Relaxed structures: P-6m2 MoP(10-10) on P21 HfZrO4(001) [ferroelectric hafnia (100)]

5 cells of MoP(10-10) on 2 of HfZrO4(001), with [1-21-6] along [110]; the film is strained by +0.3% and −0.9% in the plane and +0.1% along its normal. The learned potential PET-MAD placed the film on the substrate, for up to three pairs of terminations. DFT then relaxed up to 6 Å on each side of the interface, with the rest of the substrate held and the rest of the film rigid, and the same atoms of each slab alone.

The interface (16 Hf, 25 Mo, 64 O, 25 P and 16 Zr atoms), relaxed in r2SCAN+rVV10:
146
Lattice="5.0394 5.0603 0 -5.0394 5.0603 0 0 0 48" pbc="T T F"
O -0.033 1.251 6.978
O -0.033 6.311 6.978
O -2.488 3.938 7.153
O 2.551 3.938 7.153
Zr -1.22 2.526 7.936
Zr -1.22 7.587 7.936
Zr -3.819 5.111 8.086
Zr 1.22 5.111 8.086
O -2.753 6.674 8.789
O 2.286 6.674 8.789
O -0.081 3.786 9.059
O -0.081 8.847 9.059
O -0.124 1.265 9.582
O -0.124 6.325 9.582
O -2.727 4.186 9.907
O 2.312 4.186 9.907
Hf 1.201 2.529 10.513
Hf 1.201 7.589 10.513
Hf -1.18 5.081 10.831
Hf 3.86 5.081 10.831
O -2.212 6.807 11.407
O 2.828 6.807 11.407
O 0.189 3.791 11.816
O 0.189 8.852 11.816
O 0.182 1.266 12.133
O 0.182 6.327 12.133
O -2.145 4.362 12.62
O 2.894 4.362 12.62
Zr -1.181 2.51 13.15
Zr -1.181 7.57 13.15
Zr -3.864 5.04 13.48
Zr 1.175 5.04 13.48
O -2.9 6.892 14.011
O 2.14 6.892 14.011
O -0.198 3.784 14.554
O -0.198 8.844 14.554
O -0.207 1.252 14.723
O -0.206 6.313 14.723
O -2.866 4.335 15.249
O 2.173 4.335 15.249
Hf 1.164 2.516 15.771
Hf 1.164 7.576 15.771
Hf -1.168 5.046 16.106
Hf 3.871 5.046 16.106
O -2.177 6.865 16.628
O 2.862 6.865 16.628
O 0.202 3.782 17.154
O 0.202 8.843 17.154
O 0.193 1.254 17.323
O 0.193 6.314 17.323
O -2.144 4.362 17.866
O 2.895 4.362 17.866
Zr -1.18 2.51 18.397
Zr -1.18 7.57 18.397
Zr -3.863 5.04 18.727
Zr 1.176 5.04 18.727
O -2.899 6.892 19.258
O 2.141 6.892 19.258
O -0.196 3.784 19.8
O -0.196 8.844 19.8
O -0.205 1.252 19.97
O -0.205 6.313 19.97
O -2.865 4.335 20.496
O 2.174 4.335 20.496
Hf 1.165 2.516 21.018
Hf 1.165 7.576 21.018
Hf -1.167 5.046 21.353
Hf 3.872 5.046 21.353
O -2.176 6.865 21.875
O 2.863 6.865 21.875
O 0.2 3.784 22.372
O 0.206 8.851 22.38
O 0.172 1.254 22.608
O 0.191 6.309 22.617
O -2.156 4.346 23.134
O 2.9 4.336 23.107
Zr -1.149 2.528 23.667
Zr -1.203 7.571 23.663
Zr 1.2 5.01 23.972
Zr -3.867 5.077 23.981
O -2.926 6.898 24.452
O 2.228 6.827 24.555
O -0.114 3.753 24.965
O -0.142 8.821 24.986
O -0.116 6.258 25.306
O -0.177 1.208 25.43
O -2.851 4.244 25.754
O 2.237 4.343 25.781
Hf 1.183 7.617 26.152
Hf 1.217 2.561 26.403
Hf -1.207 5.015 26.571
Hf 3.816 5.075 26.757
O -2.196 6.699 26.947
O 2.736 6.844 27.319
O -0.219 3.463 27.537
O -0.201 8.456 27.483
P 0.711 1.045 28.808
P 1.947 4.245 28.944
P 2.742 7.196 28.998
P -1.226 5.274 29.102
P -0.182 8.278 29.136
Mo -0.202 3.171 29.87
Mo -3.213 4.215 30.024
Mo 0.804 6.216 30.038
Mo -2.245 7.268 30.026
Mo 3.839 5.24 30.063
P 1.288 2.685 31.8
P -1.702 3.68 31.814
P 2.303 5.727 31.888
P -0.706 6.744 31.872
P 0.309 9.777 31.882
Mo -0.704 1.688 32.786
Mo 3.313 3.687 32.787
Mo 0.292 4.693 32.777
Mo -2.722 5.729 32.786
Mo 1.314 7.755 32.796
P 0.802 1.169 34.645
P 1.81 4.206 34.645
P -1.213 5.218 34.645
P 2.818 7.242 34.645
P -0.205 8.254 34.645
Mo -0.206 3.194 35.583
Mo -3.229 4.206 35.583
Mo 3.826 5.218 35.583
Mo 0.802 6.23 35.583
Mo -2.221 7.242 35.583
P 1.304 2.688 37.447
P -1.72 3.7 37.447
P 2.312 5.724 37.447
P -0.712 6.736 37.447
P 0.296 9.772 37.447
Mo -0.711 1.675 38.376
Mo 3.32 3.699 38.376
Mo 0.297 4.711 38.376
Mo -2.727 5.723 38.376
Mo 1.304 7.747 38.376
P 0.801 1.169 40.278
P 1.809 4.205 40.278
P -1.214 5.217 40.278
P 2.817 7.242 40.278
P -0.206 8.254 40.278
Mo -0.206 3.194 40.992
Mo -3.229 4.206 40.992
Mo 3.826 5.218 40.992
Mo 0.802 6.23 40.992
Mo -2.221 7.242 40.992

The strained slab of P-6m2 MoP(10-10) alone (25 Mo and 25 P atoms), relaxed in r2SCAN+rVV10:
50
Lattice="5.0394 5.0603 0 -5.0394 5.0603 0 0 0 25.6" pbc="T T F"
P 0.827 1.129 6.79
P 1.835 4.165 6.79
P -1.189 5.177 6.79
P 2.843 7.202 6.79
P -0.181 8.213 6.79
Mo -0.18 3.153 7.822
Mo -3.204 4.165 7.822
Mo 3.852 5.177 7.822
Mo 0.828 6.189 7.822
Mo -2.196 7.201 7.822
P 1.331 2.647 9.633
P -1.692 3.659 9.633
P 2.339 5.683 9.633
P -0.684 6.695 9.633
P 0.323 9.731 9.633
Mo -0.684 1.635 10.57
Mo 3.347 3.659 10.57
Mo 0.324 4.671 10.57
Mo -2.7 5.683 10.57
Mo 1.331 7.707 10.57
P 0.828 1.129 12.424
P 1.836 4.165 12.424
P -1.188 5.177 12.424
P 2.843 7.202 12.424
P -0.18 8.213 12.424
Mo -0.181 3.153 13.362
Mo -3.204 4.165 13.362
Mo 3.851 5.178 13.362
Mo 0.827 6.19 13.362
Mo -2.196 7.202 13.362
P 1.329 2.648 15.227
P -1.695 3.66 15.227
P 2.337 5.684 15.227
P -0.687 6.696 15.227
P 0.321 9.732 15.227
Mo -0.686 1.634 16.156
Mo 3.345 3.658 16.156
Mo 0.322 4.67 16.156
Mo -2.702 5.683 16.156
Mo 1.33 7.707 16.156
P 0.827 1.129 18.058
P 1.834 4.165 18.058
P -1.189 5.177 18.058
P 2.842 7.201 18.058
P -0.181 8.213 18.058
Mo -0.181 3.154 18.771
Mo -3.204 4.166 18.771
Mo 3.851 5.178 18.771
Mo 0.827 6.19 18.771
Mo -2.196 7.202 18.771

The interface (16 Hf, 25 Mo, 64 O, 25 P and 16 Zr atoms), relaxed in r2SCAN+rVV10:
146
Lattice="5.0394 5.0603 0 -5.0394 5.0603 0 0 0 48" pbc="T T F"
O 0.007 1.216 6.978
O 0.007 6.276 6.978
O -2.554 3.902 7.168
O 2.485 3.902 7.168
Hf 1.207 2.496 7.907
Hf 1.207 7.556 7.907
Hf -1.23 5.092 8.089
Hf 3.81 5.092 8.089
O -2.33 6.633 8.774
O 2.71 6.633 8.774
O 0.101 3.769 9.015
O 0.101 8.83 9.015
O 0.096 1.246 9.561
O 0.096 6.306 9.561
O -2.263 4.206 9.902
O 2.776 4.206 9.902
Zr -1.208 2.51 10.518
Zr -1.208 7.57 10.518
Zr -3.85 5.065 10.809
Zr 1.189 5.065 10.809
O -2.867 6.83 11.399
O 2.172 6.829 11.399
O -0.178 3.786 11.832
O -0.178 8.846 11.832
O -0.197 1.26 12.137
O -0.196 6.321 12.137
O -2.868 4.335 12.615
O 2.172 4.335 12.615
Hf 1.163 2.516 13.137
Hf 1.163 7.576 13.137
Hf -1.169 5.046 13.473
Hf 3.87 5.046 13.473
O -2.179 6.865 13.995
O 2.861 6.865 13.995
O 0.201 3.782 14.52
O 0.201 8.843 14.52
O 0.192 1.254 14.69
O 0.192 6.314 14.69
O -2.145 4.362 15.233
O 2.894 4.362 15.233
Zr -1.181 2.51 15.763
Zr -1.181 7.57 15.763
Zr -3.864 5.04 16.093
Zr 1.175 5.04 16.093
O -2.9 6.892 16.624
O 2.14 6.892 16.624
O -0.198 3.784 17.167
O -0.198 8.844 17.167
O -0.207 1.252 17.337
O -0.206 6.313 17.337
O -2.866 4.335 17.862
O 2.173 4.335 17.862
Hf 1.164 2.516 18.384
Hf 1.164 7.576 18.384
Hf -1.168 5.046 18.719
Hf 3.871 5.046 18.719
O -2.177 6.865 19.241
O 2.862 6.865 19.241
O 0.202 3.782 19.767
O 0.202 8.843 19.767
O 0.193 1.254 19.937
O 0.193 6.314 19.937
O -2.144 4.362 20.48
O 2.895 4.362 20.48
Zr -1.18 2.51 21.01
Zr -1.18 7.57 21.01
Zr -3.863 5.04 21.34
Zr 1.176 5.04 21.34
O -2.899 6.892 21.871
O 2.141 6.892 21.871
O -0.192 3.785 22.38
O -0.196 8.852 22.39
O -0.185 1.252 22.623
O -0.207 6.308 22.621
O -2.869 4.314 23.105
O 2.184 4.323 23.134
Hf 1.139 2.534 23.648
Hf 1.189 7.575 23.643
Hf -1.188 5.017 23.961
Hf 3.875 5.081 23.982
O -2.252 6.817 24.54
O 2.876 6.856 24.453
O 0.123 3.757 24.943
O 0.168 8.826 24.975
O 0.127 6.274 25.248
O 0.171 1.221 25.385
O 2.895 4.273 25.749
O -2.199 4.391 25.767
Zr -1.183 7.602 26.137
Zr -1.228 2.568 26.396
Zr 1.217 5.026 26.556
Zr -3.819 5.079 26.728
O 2.165 6.746 26.975
O -2.78 6.895 27.335
O 0.179 8.476 27.502
O 0.196 3.493 27.55
P -0.737 1.074 28.824
P -1.971 4.28 28.953
P -2.773 7.225 28.997
P 1.198 5.303 29.107
P 0.152 8.309 29.142
Mo 0.173 3.201 29.874
Mo 3.183 4.244 30.031
Mo -0.831 6.245 30.041
Mo 2.22 7.298 30.027
Mo -3.866 5.269 30.072
P -1.317 2.714 31.805
P 1.674 3.71 31.82
P 4.701 4.745 31.888
P -2.331 5.757 31.893
P 0.68 6.773 31.875
Mo 0.676 1.717 32.791
Mo -3.341 3.717 32.792
Mo -0.32 4.724 32.782
Mo 2.694 5.758 32.791
Mo -1.341 7.785 32.801
P -0.83 1.199 34.649
P 2.193 2.211 34.649
P -1.838 4.235 34.649
P 1.185 5.247 34.649
P 0.178 8.283 34.649
Mo 0.178 3.223 35.587
Mo 3.202 4.235 35.587
Mo -3.854 5.247 35.587
Mo -0.83 6.259 35.587
Mo 2.194 7.271 35.587
P -1.331 2.717 37.452
P 1.692 3.729 37.452
P 4.716 4.741 37.452
P -2.339 5.753 37.452
P 0.684 6.765 37.452
Mo 0.684 1.704 38.381
Mo -3.348 3.728 38.381
Mo -0.324 4.74 38.381
Mo 2.699 5.752 38.381
Mo -1.332 7.776 38.381
P -0.829 1.198 40.283
P 2.194 2.21 40.283
P -1.837 4.235 40.283
P 1.187 5.247 40.283
P 0.179 8.283 40.283
Mo 0.178 3.223 40.996
Mo 3.202 4.235 40.996
Mo -3.854 5.247 40.996
Mo -0.83 6.259 40.996
Mo 2.194 7.271 40.996
